Relaxed surfaces of TiNbPt8 (Amm2)

Miller indices refer to the conventional cell with roughly a = 3.9 Å, b = 4.0 Å, c = 19.7 Å. A slab's termination, or an adsorbate's site, needn't be the most stable one. Unless it was free, the lattice is the bulk crystal's, which may come from another functional.

A (001) slab (1 Nb, 8 Pt and 1 Ti atoms), relaxed in RPBE with the first 2 atoms held:
10
Lattice="3.9584 0 0 0 4.0097 0 0 0 22.7986" pbc="T T F"
Pt 1.979 0 11.408
Pt 0 2.005 11.41
Pt 1.979 0 7.485
Pt 0 2.005 7.491
Pt 0 0 9.354
Nb 1.979 2.005 9.412
Ti 0 0 13.446
Pt 1.979 2.005 13.441
Pt 1.979 0 15.293
Pt 0 2.005 15.303

A (001) slab with H added as an adsorbate (1 H, 2 Nb, 16 Pt and 2 Ti atoms), relaxed in RPBE with the first 12 atoms held:
21
Lattice="3.9584 4.0097 0 -3.9584 4.0097 0 0 0 22.7986" pbc="T T F"
Pt 0 2.005 6.241
Pt -1.979 4.01 6.235
Pt 1.979 4.01 6.235
Pt 0 6.015 6.241
Pt 0 0 8.104
Pt 0 4.01 8.104
Nb -1.979 2.005 8.162
Nb 1.979 2.005 8.162
Pt 0 2.005 10.16
Pt -1.979 4.01 10.158
Pt 1.979 4.01 10.158
Pt 0 6.015 10.16
Pt 1.964 2.022 12.193
Ti 0.001 4.013 12.177
Pt 2.01 5.982 12.187
Ti 0.014 8.002 12.167
Pt -1.989 4.009 14.018
Pt 0.005 6.028 14.029
Pt -0.034 2.023 14.113
Pt 1.967 4.049 14.103
H 1.205 2.8 15.086

A (001) slab with H added as an adsorbate (1 H, 2 Nb, 16 Pt and 2 Ti atoms), relaxed in RPBE with the first 12 atoms held:
21
Lattice="3.9584 4.0097 0 -3.9584 4.0097 0 0 0 22.7986" pbc="T T F"
Pt 0 2.005 6.245
Pt 0 6.015 6.245
Pt -1.979 4.01 6.255
Pt 1.979 4.01 6.255
Ti 0 0 8.103
Pt -1.979 2.005 8.108
Pt 1.979 2.005 8.108
Ti 0 4.01 8.103
Pt 0 2.005 10.139
Pt -1.979 4.01 10.141
Pt 1.979 4.01 10.141
Pt 0 6.015 10.139
Nb -1.982 2.011 12.126
Nb -1.969 6.003 12.137
Pt -0.023 0.025 12.183
Pt 0.03 3.977 12.186
Pt -1.983 4.019 14.04
Pt -0.004 6.023 14.033
Pt -0.032 2.046 14.113
Pt 1.944 4.05 14.12
H -0.835 0.857 15.156

A (001) slab with H added as an adsorbate (1 H, 2 Nb, 16 Pt and 2 Ti atoms), relaxed in RPBE with the first 12 atoms held:
21
Lattice="3.9584 4.0097 0 -3.9584 4.0097 0 0 0 22.7986" pbc="T T F"
Pt 0 2.005 6.241
Pt -1.979 4.01 6.235
Pt 1.979 4.01 6.235
Pt 0 6.015 6.241
Pt 0 0 8.104
Pt 0 4.01 8.104
Nb -1.979 2.005 8.162
Nb 1.979 2.005 8.162
Pt 0 2.005 10.16
Pt -1.979 4.01 10.158
Pt 1.979 4.01 10.158
Pt 0 6.015 10.16
Ti -0.002 0.008 12.173
Pt -1.979 2.049 12.2
Ti 0.002 4.018 12.173
Pt -1.979 6.013 12.175
Pt 1.979 4.029 14.017
Pt 0.002 1.997 14.063
Pt -1.979 3.993 14.105
Pt -0.002 6.007 14.063
H -1.979 5.459 14.925

A (001) slab with OH added as an adsorbate (1 H, 2 Nb, 1 O, 16 Pt and 2 Ti atoms), relaxed in RPBE with the first 12 atoms held:
22
Lattice="3.9584 4.0097 0 -3.9584 4.0097 0 0 0 22.7986" pbc="T T F"
Pt 0 2.005 6.241
Pt -1.979 4.01 6.235
Pt 1.979 4.01 6.235
Pt 0 6.015 6.241
Pt 0 0 8.104
Pt 0 4.01 8.104
Nb -1.979 2.005 8.162
Nb 1.979 2.005 8.162
Pt 0 2.005 10.16
Pt -1.979 4.01 10.158
Pt 1.979 4.01 10.158
Pt 0 6.015 10.16
Pt -1.94 2.047 12.192
Ti -3.935 4.032 12.196
Ti 0.027 4.043 12.162
Pt -2.047 5.944 12.205
Pt 2.021 4.04 13.996
Pt 0.022 6.067 14.005
Pt 0.088 2.06 14.14
Pt -1.931 4.104 14.133
O -1.156 2.856 15.716
H -1.842 2.177 15.878

A (001) slab with OH added as an adsorbate (1 H, 2 Nb, 1 O, 16 Pt and 2 Ti atoms), relaxed in RPBE with the first 12 atoms held:
22
Lattice="3.9584 4.0097 0 -3.9584 4.0097 0 0 0 22.7986" pbc="T T F"
Pt 0 2.005 6.245
Pt 0 6.015 6.245
Pt -1.979 4.01 6.255
Pt 1.979 4.01 6.255
Ti 0 0 8.103
Pt -1.979 2.005 8.108
Pt 1.979 2.005 8.108
Ti 0 4.01 8.103
Pt 0 2.005 10.139
Pt -1.979 4.01 10.141
Pt 1.979 4.01 10.141
Pt 0 6.015 10.139
Nb 1.951 2.004 12.178
Pt -3.891 4.01 12.184
Pt -0.038 4.01 12.172
Nb 1.951 6.015 12.178
Pt 1.958 4.01 14.04
Pt -0.04 2.013 14.05
Pt -0.04 6.007 14.05
Pt -2.054 4.01 14.166
O -1.258 4.01 16.058
H -2.02 4.01 16.668
